Relaxed point defects in Mg2Cu3In3Si4S16 (P-4)

Each is one defect in a periodic cell, named by the atoms that it adds and removes. Nearby atoms may have rearranged, and its site needn't be the most stable one. Unless it was free, the lattice is the bulk crystal's, which may come from another functional.

One S vacancy (Cu12In12Mg8S63Si16, charge +2), loosely relaxed in r2SCAN:
111
Lattice="11.3162 0 0 0 11.3162 0 0 0 19.4008" pbc="T T T"
Mg 8.499 8.502 0.051
S 1.313 1.505 1.37
S 6.941 1.488 1.351
S 4.395 4.107 1.38
S 10.041 4.081 1.354
S 1.3 7.19 1.377
S 6.899 7.209 1.399
S 4.329 9.807 1.381
S 10.08 9.801 1.409
Si 0.013 2.795 2.435
Si 5.681 2.795 2.436
Si 0.031 8.481 2.476
Si 5.626 8.533 2.458
S 7.121 3.983 3.496
S 1.379 4.056 3.514
S 9.92 7.274 3.526
S 4.31 1.64 3.601
S 9.99 1.582 3.575
S 4.291 7.262 3.585
S 7.011 9.714 3.568
S 1.415 9.615 3.665
In 5.812 5.637 4.704
Cu 2.795 2.83 4.833
In 11.23 5.593 4.756
In 5.66 0 4.882
Cu 8.53 2.791 4.874
Cu 8.497 8.506 4.853
In 0.049 11.31 4.9
Cu 2.802 8.23 5.053
S 3.964 4.492 6.048
S 1.62 1.431 6.237
S 7.267 1.378 6.194
S 9.731 4.262 6.217
S 7.281 7.019 6.152
S 9.708 9.94 6.189
S 4.011 9.967 6.208
S 1.309 7.07 6.369
Si 3.195 6.297 6.72
Si 2.824 0.037 7.309
Si 8.476 5.644 7.257
Si 8.484 11.312 7.264
S 9.872 1.213 8.337
S 7.104 4.407 8.321
S 9.81 6.924 8.344
S 4.222 1.274 8.379
S 4.21 6.945 8.415
S 1.434 10.144 8.386
S 7.095 10.132 8.379
In 8.49 2.799 9.638
Cu 5.694 5.615 9.645
Cu 5.654 0.055 9.729
In 8.43 8.514 9.701
In 2.771 8.55 9.721
Cu 11.22 11.261 9.67
Cu 10.868 5.962 10.028
In 3.289 2.072 10.519
S 10.084 4.141 10.99
S 4.481 4.201 11.006
S 1.211 7.097 11.021
S 6.827 7.099 10.976
S 10.059 9.836 11.033
S 4.431 9.875 11.02
S 1.072 1.335 11.087
S 6.915 1.487 11.052
Si 5.798 2.955 12.141
Si 5.637 8.469 12.105
Si 11.29 8.471 12.123
Si 11.291 2.825 12.166
S 4.336 1.701 13.144
S 9.904 1.63 13.244
S 1.365 4.062 13.179
S 9.919 7.232 13.182
S 4.265 7.252 13.18
S 1.347 9.677 13.204
S 7.036 9.679 13.161
S 7.122 4.135 13.26
Cu 2.827 2.852 14.494
In 11.303 5.658 14.548
Cu 2.812 8.461 14.504
Cu 8.483 8.468 14.505
In 5.668 11.268 14.498
In 11.296 11.309 14.52
Cu 8.492 2.84 14.595
In 5.655 5.702 14.565
S 1.617 1.373 15.783
S 7.234 1.353 15.822
S 4.051 4.285 15.818
S 1.603 7.024 15.833
S 4.033 9.939 15.783
S 9.693 9.927 15.813
S 9.723 4.293 15.884
S 7.271 7.055 15.86
Si 2.829 0.005 16.889
Si 2.826 5.651 16.92
Si 8.485 5.673 16.95
Si 8.475 11.294 16.909
S 4.122 1.281 17.983
S 9.767 1.27 17.987
S 1.548 4.365 18.019
S 7.189 4.376 18.019
S 4.119 6.943 18.002
S 1.539 10.033 17.975
S 7.205 10.007 18.023
S 9.766 6.951 18.059
Mg 0.009 0.002 19.36
Mg 2.845 2.818 19.386
Mg 8.475 2.806 19.372
Mg 0.006 5.648 19.393
Mg 5.651 5.661 19.384
Mg 2.819 8.491 19.368
Mg 5.64 11.294 19.358

One S vacancy (Cu12In12Mg8S63Si16, charge -2), loosely relaxed in r2SCAN:
111
Lattice="11.3162 0 0 0 11.3162 0 0 0 19.4008" pbc="T T T"
Mg 5.664 0.015 0.029
Mg 2.831 2.822 0.02
Mg 8.453 2.819 0.036
Mg 5.649 5.655 0.041
Mg 2.828 8.491 0.004
S 9.999 9.788 1.328
S 1.253 1.56 1.378
S 4.347 4.123 1.409
S 10.008 4.119 1.385
S 1.247 7.215 1.352
S 6.938 7.207 1.388
S 4.389 9.758 1.382
S 6.886 1.587 1.452
Si 11.29 2.838 2.506
Si 5.653 8.469 2.528
Si 11.273 8.507 2.452
Si 5.596 2.861 2.59
S 9.9 7.274 3.516
S 1.332 9.765 3.479
S 9.929 1.61 3.595
S 1.325 4.062 3.595
S 4.279 7.24 3.588
S 6.99 9.723 3.61
S 4.23 1.644 3.678
S 6.876 4.094 3.757
Cu 2.8 8.537 4.766
Cu 8.466 2.854 4.894
In 11.3 5.732 4.909
Cu 8.451 8.465 4.876
In 11.315 11.302 4.931
In 5.619 0.015 4.989
Cu 2.743 2.881 5
In 5.405 5.63 5.2
S 1.521 7.216 6.081
S 7.316 1.346 6.227
S 9.723 4.281 6.2
S 7.27 6.998 6.222
S 3.998 9.899 6.163
S 9.701 9.892 6.203
S 1.594 1.326 6.26
S 3.667 4.376 6.472
Si 8.505 5.643 7.318
Si 8.508 11.27 7.322
Si 2.88 11.289 7.355
Si 2.345 5.839 7.595
S 4.247 1.158 8.375
S 9.887 1.15 8.412
S 7.104 4.459 8.403
S 9.937 6.757 8.422
S 4.111 6.934 8.364
S 1.474 10.084 8.43
S 7.131 10.062 8.403
Cu 0.691 5.46 9.2
In 2.453 3.052 9.322
In 8.546 8.417 9.648
Cu 5.697 0.008 9.693
In 8.546 2.856 9.675
Cu 5.56 5.69 9.69
Cu 0.051 0.017 9.778
In 2.893 8.541 9.765
S 10.435 4.145 10.701
S 6.934 1.486 10.999
S 4.436 4.181 10.981
S 1.264 7.057 10.957
S 6.858 7.125 10.978
S 10.125 9.792 11.014
S 4.487 9.925 11.085
S 1.328 1.275 11.196
Si 0.097 2.741 12.008
Si 5.675 2.891 12.024
Si 0.022 8.388 12.057
Si 5.703 8.508 12.1
S 4.35 1.649 13.184
S 9.916 1.696 13.151
S 1.402 4.01 13.173
S 7.095 4.057 13.165
S 9.949 7.2 13.176
S 4.323 7.295 13.2
S 1.372 9.592 13.201
S 7.088 9.686 13.221
In 0.02 0.033 14.329
In 5.687 5.636 14.436
In 5.687 0.021 14.454
Cu 2.866 2.826 14.492
Cu 8.504 2.864 14.518
In 0.027 5.595 14.463
Cu 2.861 8.461 14.54
Cu 8.553 8.46 14.524
S 1.619 1.349 15.772
S 7.278 1.389 15.817
S 4.08 4.291 15.816
S 1.615 6.992 15.821
S 7.28 7.01 15.814
S 4.076 9.96 15.812
S 9.746 10.003 15.78
S 9.732 4.281 15.864
Si 8.507 0.022 16.889
Si 2.85 5.644 16.912
Si 8.493 5.655 16.919
Si 2.831 11.314 16.887
S 4.103 1.272 18.032
S 9.762 1.299 18.041
S 1.56 4.366 18.027
S 7.201 4.39 18.049
S 4.118 6.929 18.039
S 9.771 6.944 18.026
S 1.551 10.037 18.013
S 7.206 10.07 18.008
Mg 0.003 0.005 19.387
Mg 11.306 5.64 19.393
Mg 8.455 8.487 19.378

One S vacancy (Cu12In12Mg8S63Si16, charge +1, atomic moments summing to 0.6 μB), loosely relaxed in r2SCAN:
111
Lattice="11.3162 0 0 0 11.3162 0 0 0 19.4008" pbc="T T T"
Mg 0.003 5.648 0.001
Mg 8.522 8.513 0.022
S 6.945 1.488 1.345
S 6.944 7.22 1.347
S 1.31 1.519 1.382
S 4.403 4.095 1.361
S 10.044 4.082 1.354
S 1.287 7.196 1.366
S 4.352 9.814 1.352
S 10.07 9.795 1.41
Si 5.686 2.793 2.442
Si 5.642 8.511 2.417
Si 0.013 2.809 2.462
Si 0.019 8.473 2.491
S 4.284 7.231 3.443
S 7.105 4.005 3.485
S 1.369 4.063 3.539
S 9.928 7.242 3.527
S 4.304 1.635 3.586
S 9.983 1.581 3.575
S 1.41 9.616 3.647
S 7.012 9.689 3.555
In 5.709 5.606 4.72
In 11.285 5.63 4.849
Cu 8.491 8.469 4.847
Cu 8.513 2.8 4.857
Cu 2.818 2.858 4.854
In 0.043 11.29 4.89
In 5.654 11.303 4.856
Cu 2.863 8.236 5.014
S 3.978 4.446 6.114
S 7.242 6.995 6.133
S 1.619 1.413 6.211
S 7.264 1.37 6.173
S 9.701 4.26 6.213
S 9.688 9.929 6.18
S 4.017 9.963 6.188
S 1.324 7.03 6.408
Si 3.371 6.447 6.58
Si 8.443 5.638 7.246
Si 2.826 0.028 7.287
Si 8.472 11.307 7.255
S 9.864 1.205 8.33
S 4.223 1.285 8.338
S 7.084 4.414 8.348
S 9.781 6.921 8.336
S 1.456 10.148 8.402
S 7.08 10.146 8.391
S 4.151 6.852 8.533
In 8.485 2.802 9.62
Cu 5.612 0.077 9.74
Cu 5.694 5.612 9.7
In 2.789 8.507 9.696
In 8.415 8.509 9.688
Cu 11.219 11.261 9.666
Cu 10.848 5.97 10.021
In 3.322 2.032 10.5
S 10.083 4.139 10.986
S 4.477 4.174 11.031
S 1.183 7.108 11.029
S 6.845 7.107 11.021
S 10.046 9.841 11.029
S 4.413 9.883 11.038
S 1.079 1.342 11.075
S 6.917 1.486 11.058
Si 5.637 8.487 12.109
Si 11.276 8.478 12.121
Si 11.3 2.828 12.154
Si 5.795 2.942 12.156
S 9.911 1.636 13.239
S 4.341 1.693 13.175
S 1.37 4.061 13.179
S 9.91 7.249 13.203
S 4.266 7.267 13.19
S 1.341 9.68 13.206
S 7.029 9.693 13.184
S 7.121 4.133 13.268
Cu 2.823 2.852 14.5
In 11.303 5.662 14.535
Cu 2.809 8.471 14.509
Cu 8.474 8.479 14.522
In 5.669 11.278 14.521
In 11.299 11.315 14.511
Cu 8.499 2.842 14.592
In 5.655 5.708 14.558
S 1.612 1.372 15.789
S 7.247 1.363 15.833
S 4.049 4.294 15.817
S 1.604 7.022 15.832
S 4.03 9.944 15.799
S 9.7 9.94 15.816
S 9.728 4.297 15.879
S 7.267 7.054 15.868
Si 2.822 0.008 16.899
Si 2.826 5.655 16.927
Si 8.491 5.673 16.949
Si 8.487 11.305 16.918
S 4.117 1.29 17.981
S 9.781 1.274 18.001
S 1.545 4.367 18.018
S 7.197 4.377 18.02
S 4.116 6.943 18.01
S 9.785 6.952 18.037
S 1.536 10.039 17.992
S 7.209 10.016 18.01
Mg 5.648 11.307 19.349
Mg 0.012 0.002 19.394
Mg 2.837 2.819 19.395
Mg 8.48 2.809 19.384
Mg 5.66 5.666 19.393
Mg 2.822 8.494 19.386

One S vacancy (Cu12In12Mg8S63Si16, charge -1, atomic moments summing to 0.7 μB), loosely relaxed in r2SCAN:
111
Lattice="11.3162 0 0 0 11.3162 0 0 0 19.4008" pbc="T T T"
Mg 5.654 0.002 0.037
Mg 2.82 2.824 0.007
Mg 8.453 2.817 0.021
Mg 11.31 5.648 0.004
Mg 5.646 5.651 0.013
Mg 2.819 8.484 0.002
Mg 8.453 8.48 0.009
S 1.249 1.56 1.383
S 6.88 1.589 1.44
S 4.339 4.132 1.395
S 10.004 4.119 1.38
S 1.253 7.214 1.379
S 6.911 7.194 1.402
S 4.366 9.753 1.398
S 10.011 9.784 1.357
Si 11.283 2.84 2.502
Si 5.629 8.462 2.535
Si 11.279 8.501 2.481
Si 5.589 2.867 2.565
S 9.9 7.27 3.545
S 9.913 1.618 3.593
S 1.323 4.069 3.591
S 4.255 7.256 3.638
S 1.325 9.733 3.567
S 6.983 9.714 3.607
S 4.217 1.647 3.654
S 6.886 4.089 3.732
In 5.615 0.021 4.943
In 11.282 0.004 4.933
Cu 8.457 2.855 4.897
In 11.288 5.71 4.916
Cu 2.785 8.522 4.885
Cu 8.445 8.469 4.885
Cu 2.74 2.872 4.974
In 5.443 5.628 5.154
S 7.28 1.361 6.226
S 9.706 4.282 6.217
S 7.25 7.012 6.228
S 1.505 7.142 6.195
S 9.679 9.907 6.213
S 3.999 9.962 6.218
S 1.554 1.373 6.266
S 3.727 4.336 6.441
Si 8.487 5.657 7.317
Si 8.479 11.288 7.313
Si 2.825 0.028 7.356
Si 2.453 5.748 7.586
S 4.166 1.243 8.429
S 9.87 1.165 8.399
S 7.089 4.449 8.386
S 9.897 6.765 8.43
S 4.123 6.909 8.382
S 1.454 10.099 8.415
S 7.109 10.084 8.405
Cu 0.861 5.144 9.248
In 2.595 3.055 9.511
In 8.534 8.441 9.643
Cu 5.678 0.057 9.693
In 8.549 2.876 9.653
Cu 5.599 5.686 9.683
In 2.885 8.555 9.743
Cu 0.035 0.017 9.759
S 10.473 4.158 10.674
S 1.255 7.067 10.907
S 6.948 1.496 10.991
S 4.452 4.203 11.003
S 6.872 7.129 10.974
S 10.117 9.811 11.003
S 1.35 1.341 11.092
S 4.482 9.925 11.061
Si 0.116 2.768 12.012
Si 5.693 2.87 12.043
Si 0.023 8.398 12.03
Si 5.701 8.51 12.085
S 9.954 1.678 13.12
S 9.96 7.202 13.146
S 4.354 1.639 13.177
S 1.422 4.021 13.168
S 7.091 4.066 13.158
S 4.325 7.293 13.18
S 1.37 9.626 13.159
S 7.084 9.697 13.194
In 0.005 0.005 14.383
In 5.692 0.008 14.466
Cu 2.869 2.817 14.493
Cu 8.522 2.857 14.492
In 0.03 5.611 14.461
In 5.688 5.651 14.454
Cu 2.852 8.479 14.497
Cu 8.544 8.455 14.488
S 1.621 1.344 15.769
S 7.298 1.38 15.798
S 4.075 4.295 15.809
S 9.736 4.286 15.842
S 1.621 7.007 15.797
S 7.293 7.02 15.804
S 4.07 9.953 15.801
S 9.731 9.972 15.785
Si 8.506 0.01 16.896
Si 2.846 5.655 16.901
Si 8.498 5.656 16.913
Si 2.832 11.306 16.89
S 4.102 1.264 18.032
S 9.767 1.289 18.035
S 1.555 4.381 18.017
S 7.202 4.385 18.026
S 4.116 6.94 18.024
S 9.765 6.942 18.036
S 1.545 10.032 18.009
S 7.209 10.061 18.02
Mg 0.002 11.315 19.393

One Si vacancy (Cu12In12Mg8S64Si15, charge -4), relaxed in r2SCAN:
111
Lattice="11.3162 0 0 0 11.3162 0 0 0 19.4008" pbc="T T T"
Mg 8.487 2.83 0.007
S 1.285 7.222 1.32
S 10.054 9.756 1.324
S 1.269 1.534 1.359
S 6.905 1.556 1.363
S 4.405 4.12 1.358
S 10.051 4.129 1.371
S 6.953 7.197 1.366
S 4.354 9.754 1.365
Si 0.004 2.828 2.476
Si 5.652 2.838 2.505
Si 0.015 8.491 2.455
Si 5.656 8.477 2.47
S 7.013 9.738 3.536
S 4.306 1.617 3.613
S 9.964 1.604 3.574
S 6.998 4.043 3.631
S 1.371 4.05 3.565
S 4.318 7.238 3.582
S 9.971 7.29 3.57
S 1.366 9.682 3.594
Cu 8.485 8.534 4.849
In 0.028 0.004 4.942
Cu 2.808 2.833 4.91
Cu 8.51 2.817 4.906
In 11.306 5.654 4.92
Cu 2.852 8.452 4.893
In 5.698 0.015 4.976
In 5.637 5.641 5.033
S 1.631 1.357 6.221
S 9.709 4.301 6.194
S 1.646 6.963 6.223
S 7.308 7.061 6.153
S 4.051 9.948 6.175
S 9.666 10.003 6.201
S 7.294 1.405 6.269
S 4.004 4.242 6.289
Si 8.43 5.632 7.335
Si 2.91 0.035 7.372
Si 8.51 0.051 7.411
Si 2.795 5.598 7.43
S 1.488 9.976 8.236
S 9.865 6.935 8.277
S 7.206 4.389 8.382
S 4.184 6.861 8.423
S 7.13 10.096 8.411
S 9.889 1.213 8.519
S 4.059 1.261 8.527
S 1.423 4.411 8.565
Cu 5.636 0.056 9.622
Cu 5.775 5.653 9.573
Cu 0.105 11.11 9.57
Cu 11.183 5.67 9.729
In 8.5 8.434 9.698
In 2.832 8.522 9.726
S 6.917 1.509 10.885
In 2.152 3.502 10.865
S 4.562 4.173 10.895
In 9.502 2.125 10.959
S 1.18 7.134 10.964
S 6.882 7.094 11.021
S 10.135 9.823 10.964
S 4.49 9.861 10.993
S 0.916 1.367 11.069
S 9.755 4.57 11.101
Si 5.715 2.796 12.016
Si 0.019 8.491 12.126
Si 5.672 8.479 12.103
S 4.297 1.641 13.153
S 7.008 3.979 13.244
S 1.757 4.358 13.186
S 4.28 7.281 13.188
S 1.459 9.65 13.169
S 7.047 9.699 13.186
S 9.462 1.25 13.298
S 9.998 7.405 13.328
In 10.717 5 13.377
In 0.468 0.587 13.536
In 5.69 0.037 14.447
Cu 2.954 2.946 14.516
In 5.614 5.619 14.46
Cu 8.348 2.71 14.617
Cu 2.805 8.391 14.609
Cu 8.483 8.61 14.631
S 1.618 1.424 15.647
S 9.726 4.256 15.638
S 1.56 6.901 15.757
S 7.28 6.988 15.757
S 4.034 9.986 15.754
S 9.748 10.073 15.8
S 7.109 1.346 16.006
S 4.158 4.296 15.958
Si 2.776 0.028 16.789
Si 8.551 5.631 16.782
Si 2.81 5.724 16.862
Si 8.486 11.255 16.896
S 9.807 6.909 17.943
S 1.507 10.066 17.932
S 4.029 1.263 18.012
S 9.719 1.287 18.049
S 1.585 4.384 18.037
S 7.287 4.394 17.998
S 4.139 6.945 18.048
S 7.179 10.021 18.086
Mg 11.299 0.013 19.324
Mg 0.019 5.652 19.332
Mg 5.695 5.655 19.344
Mg 8.509 8.445 19.323
Mg 2.815 8.519 19.295
Mg 5.616 0.002 19.369
Mg 2.824 2.846 19.397

One Si vacancy (Cu12In12Mg8S64Si15, charge -5, atomic moments summing to 0.7 μB), loosely relaxed in r2SCAN:
111
Lattice="11.3162 0 0 0 11.3162 0 0 0 19.4008" pbc="T T T"
Mg 2.836 2.842 0.008
Mg 5.714 5.654 0.001
S 6.915 1.558 1.345
S 1.299 7.225 1.31
S 4.396 9.769 1.332
S 10.064 9.759 1.312
S 1.273 1.548 1.365
S 4.402 4.117 1.379
S 10.053 4.135 1.36
S 6.997 7.207 1.38
Si 0.032 8.501 2.444
Si 0.003 2.843 2.48
Si 5.666 2.833 2.504
Si 5.695 8.507 2.456
S 4.351 7.27 3.544
S 1.388 9.747 3.515
S 7.044 9.77 3.526
S 4.33 1.603 3.606
S 9.968 1.604 3.566
S 7.02 4.046 3.604
S 1.364 4.061 3.567
S 10.006 7.301 3.569
Cu 2.879 8.533 4.795
Cu 8.52 8.557 4.828
In 0.049 0.012 4.939
Cu 2.824 2.829 4.875
Cu 8.507 2.809 4.889
In 5.724 0.023 5
In 0.017 5.668 4.98
In 5.676 5.674 5.01
S 1.665 7.103 6.113
S 7.323 7.105 6.139
S 1.662 1.352 6.201
S 4 4.312 6.184
S 9.665 4.324 6.161
S 4.071 9.941 6.157
S 9.702 9.998 6.201
S 7.332 1.397 6.279
Si 8.409 5.65 7.327
Si 2.739 5.656 7.297
Si 2.942 0.034 7.362
Si 8.551 0.041 7.426
S 1.343 4.423 8.214
S 7.142 4.413 8.323
S 9.861 6.894 8.314
S 1.511 10.001 8.254
S 4.15 6.839 8.386
S 7.155 10.086 8.408
S 9.925 1.188 8.538
S 4.115 1.257 8.481
Cu 5.661 0.049 9.627
Cu 5.72 5.615 9.593
Cu 0.155 11.107 9.643
Cu 11.267 5.528 9.703
In 8.498 8.411 9.72
In 2.832 8.492 9.71
S 6.909 1.55 10.859
In 1.912 3.655 10.899
S 4.511 4.209 10.947
S 1.179 7.087 10.939
In 9.543 2.072 11.011
S 6.841 7.082 11.004
S 10.148 9.783 10.973
S 4.473 9.859 10.983
S 9.774 4.531 11.122
S 0.83 1.311 11.235
Si 5.696 2.839 11.988
Si 0.013 8.425 12.125
Si 5.651 8.475 12.095
S 4.299 1.67 13.162
S 4.272 7.284 13.204
S 1.434 9.573 13.199
S 7.027 9.688 13.186
S 9.364 1.223 13.34
S 7.012 3.98 13.26
S 9.949 7.355 13.298
S 1.684 4.376 13.359
In 10.667 4.955 13.415
In 0.34 0.456 13.639
In 5.684 0.06 14.429
In 5.604 5.606 14.452
Cu 2.929 2.921 14.554
Cu 2.823 8.382 14.638
Cu 8.475 8.594 14.621
Cu 8.317 2.722 14.66
S 1.597 1.399 15.665
S 9.705 4.236 15.696
S 7.262 6.991 15.769
S 4.054 9.986 15.769
S 9.752 10.061 15.792
S 1.584 6.96 15.872
S 7.089 1.336 16.049
S 4.165 4.292 15.976
Si 2.774 0.021 16.787
Si 8.525 5.628 16.793
Si 2.841 5.726 16.898
Si 8.491 11.252 16.894
S 9.802 6.902 17.938
S 4.024 1.267 18.008
S 9.732 1.274 18.049
S 7.272 4.398 18.025
S 1.523 10.061 17.951
S 1.605 4.381 18.058
S 4.179 6.937 18.084
S 7.204 9.999 18.08
Mg 0.004 0.016 19.334
Mg 5.641 0.016 19.328
Mg 0.028 5.657 19.327
Mg 8.534 8.438 19.326
Mg 2.838 8.516 19.293
Mg 8.5 2.83 19.398

One In vacancy (Cu12In11Mg8S64Si16, charge -3), relaxed in r2SCAN:
111
Lattice="11.3162 0 0 0 11.3162 0 0 0 19.4008" pbc="T T T"
Mg 2.83 2.828 -0.001
Mg 5.654 5.668 0.021
Mg 2.83 8.486 0.006
Mg 8.488 8.486 0
Mg 0.007 11.304 0.022
S 6.937 1.546 1.365
S 1.28 1.556 1.376
S 4.38 4.101 1.375
S 10.039 4.111 1.365
S 1.264 7.194 1.353
S 6.949 7.214 1.381
S 4.396 9.778 1.353
S 10.028 9.758 1.381
Si 0 2.837 2.504
Si 5.66 2.82 2.504
Si 5.667 8.504 2.497
Si 11.31 8.469 2.498
S 4.293 7.262 3.536
S 1.367 9.712 3.537
S 4.305 1.602 3.596
S 9.965 1.593 3.575
S 1.355 4.054 3.597
S 7.012 4.063 3.575
S 9.975 7.242 3.605
S 7.001 9.731 3.604
Cu 2.831 8.488 4.833
Cu 2.831 2.83 4.904
Cu 8.487 2.827 4.854
Cu 8.488 8.487 4.869
In 0.052 0.003 4.955
In 5.619 0.003 5.032
In 0.041 5.652 5.032
In 5.607 5.654 4.952
S 1.636 1.363 6.215
S 7.313 1.378 6.206
S 4.023 4.294 6.215
S 9.661 4.279 6.205
S 7.271 7.031 6.193
S 1.666 7.067 6.188
S 3.996 9.904 6.19
S 9.703 9.943 6.194
Si 8.514 0.004 7.323
Si 8.46 5.652 7.321
Si 2.915 0.052 7.385
Si 2.745 5.604 7.386
S 9.885 1.203 8.409
S 4.191 1.293 8.364
S 1.466 4.365 8.363
S 7.091 4.454 8.41
S 4.192 6.855 8.393
S 9.853 6.854 8.39
S 1.469 10.115 8.391
S 7.121 10.119 8.391
Cu 5.598 0.071 9.629
Cu 0.054 5.585 9.625
In 8.487 2.827 9.722
In 2.831 8.486 9.673
In 8.487 8.486 9.691
Cu 0.056 0.054 9.769
Cu 5.599 5.59 9.764
S 1.283 1.462 11.03
S 6.863 1.466 11.013
S 4.373 4.197 11.039
S 10.113 4.185 11.014
S 1.205 7.085 10.987
S 6.864 7.123 11.007
S 10.112 9.846 11.007
S 4.454 9.887 10.989
Si 0.051 2.738 12.016
Si 5.612 2.917 12.013
Si 0.001 8.453 12.071
Si 5.659 8.517 12.069
S 4.299 1.643 13.188
S 9.903 1.658 13.214
S 1.364 4.018 13.184
S 7.073 3.994 13.216
S 4.289 7.318 13.194
S 9.942 7.265 13.206
S 1.372 9.653 13.193
S 7.035 9.705 13.205
In 0.004 0.035 14.367
In 5.656 0.052 14.444
In 0.008 5.602 14.442
In 5.657 5.619 14.367
Cu 2.826 2.83 14.49
Cu 2.831 8.486 14.536
Cu 8.488 8.486 14.523
Cu 8.491 2.827 14.568
S 1.6 1.352 15.803
S 4.059 4.303 15.802
S 1.596 7.01 15.821
S 7.245 7.002 15.797
S 4.065 9.963 15.822
S 9.733 9.97 15.797
S 7.26 1.365 15.867
S 9.72 4.291 15.867
Si 2.84 5.658 16.892
Si 8.474 5.665 16.899
Si 2.821 11.315 16.892
Si 8.505 11.307 16.9
S 4.101 1.277 18.022
S 9.778 1.261 18.046
S 1.56 4.379 18.022
S 7.201 4.396 18.047
S 4.111 6.936 18.033
S 9.76 6.947 18.018
S 1.55 10.037 18.034
S 7.218 10.025 18.018
Mg 5.67 0.004 19.375
Mg 8.489 2.828 19.395
Mg 11.307 5.652 19.376

One In vacancy (Cu12In11Mg8S64Si16, charge -2, atomic moments summing to 0.8 μB), relaxed in r2SCAN:
111
Lattice="11.3162 0 0 0 11.3162 0 0 0 19.4008" pbc="T T T"
Mg 2.83 2.828 -0.001
Mg 8.488 2.828 -0.002
Mg 5.655 5.665 0.018
Mg 2.83 8.486 0.004
Mg 8.488 8.486 0.001
Mg 0.006 11.307 0.019
S 6.935 1.544 1.371
S 1.281 1.553 1.381
S 4.379 4.104 1.38
S 10.041 4.112 1.371
S 1.267 7.196 1.361
S 6.946 7.212 1.385
S 4.393 9.778 1.36
S 10.031 9.761 1.385
Si 0.001 2.835 2.503
Si 5.659 2.821 2.503
Si 5.666 8.501 2.496
Si 11.311 8.472 2.497
S 4.3 1.603 3.598
S 9.962 1.596 3.581
S 1.36 4.053 3.598
S 7.015 4.06 3.581
S 9.965 7.246 3.6
S 4.293 7.267 3.553
S 1.367 9.706 3.554
S 7.011 9.727 3.599
In 0.043 0.003 4.94
Cu 2.83 2.828 4.911
Cu 8.488 2.827 4.866
In 5.616 5.653 4.939
Cu 2.831 8.487 4.86
Cu 8.488 8.486 4.874
In 0.034 5.662 4.991
In 5.626 11.311 4.99
S 1.628 1.363 6.222
S 7.292 1.379 6.211
S 4.032 4.292 6.221
S 9.682 4.278 6.21
S 7.276 7.028 6.201
S 1.655 7.053 6.208
S 4.006 9.92 6.209
S 9.699 9.945 6.202
Si 8.5 0.005 7.313
Si 8.474 5.651 7.311
Si 2.897 0.049 7.383
Si 2.763 5.605 7.383
S 9.87 1.203 8.404
S 4.155 1.29 8.42
S 1.501 4.367 8.415
S 7.106 4.453 8.405
S 4.195 6.858 8.399
S 9.859 6.864 8.39
S 1.464 10.113 8.4
S 7.115 10.108 8.392
Cu 5.589 0.063 9.612
Cu 0.067 5.595 9.61
In 8.488 2.827 9.721
In 2.833 8.486 9.675
In 8.487 8.486 9.692
Cu 0.047 0.056 9.778
Cu 5.61 5.595 9.775
S 1.275 1.467 11.005
S 6.865 1.46 11.003
S 4.383 4.189 11.008
S 10.11 4.195 11.003
S 1.202 7.101 10.985
S 6.876 7.112 11.011
S 4.459 9.872 10.988
S 10.1 9.857 11.012
Si 0.044 2.758 12.014
Si 5.616 2.899 12.015
Si 0 8.467 12.079
Si 5.66 8.503 12.077
S 4.297 1.636 13.177
S 9.916 1.65 13.193
S 1.364 4.02 13.175
S 7.063 4.003 13.195
S 4.288 7.299 13.188
S 9.942 7.271 13.198
S 1.373 9.672 13.188
S 7.034 9.7 13.196
In 11.313 0.029 14.408
In 5.665 5.625 14.407
In 5.654 0.04 14.452
Cu 2.83 2.828 14.485
Cu 8.491 2.827 14.543
In 0.008 5.614 14.451
Cu 2.831 8.486 14.524
Cu 8.488 8.486 14.519
S 1.602 1.359 15.802
S 7.264 1.363 15.847
S 4.059 4.297 15.802
S 9.715 4.293 15.849
S 1.598 7.012 15.815
S 7.247 7.011 15.803
S 4.062 9.96 15.815
S 9.73 9.96 15.803
Si 2.822 -0.001 16.892
Si 2.839 5.657 16.892
Si 8.475 5.665 16.901
Si 8.502 11.307 16.901
S 4.104 1.279 18.015
S 9.776 1.264 18.039
S 1.557 4.378 18.016
S 7.202 4.392 18.039
S 4.112 6.934 18.027
S 9.763 6.945 18.014
S 1.549 10.038 18.027
S 7.215 10.027 18.014
Mg 5.666 0.004 19.378
Mg 11.311 5.652 19.379
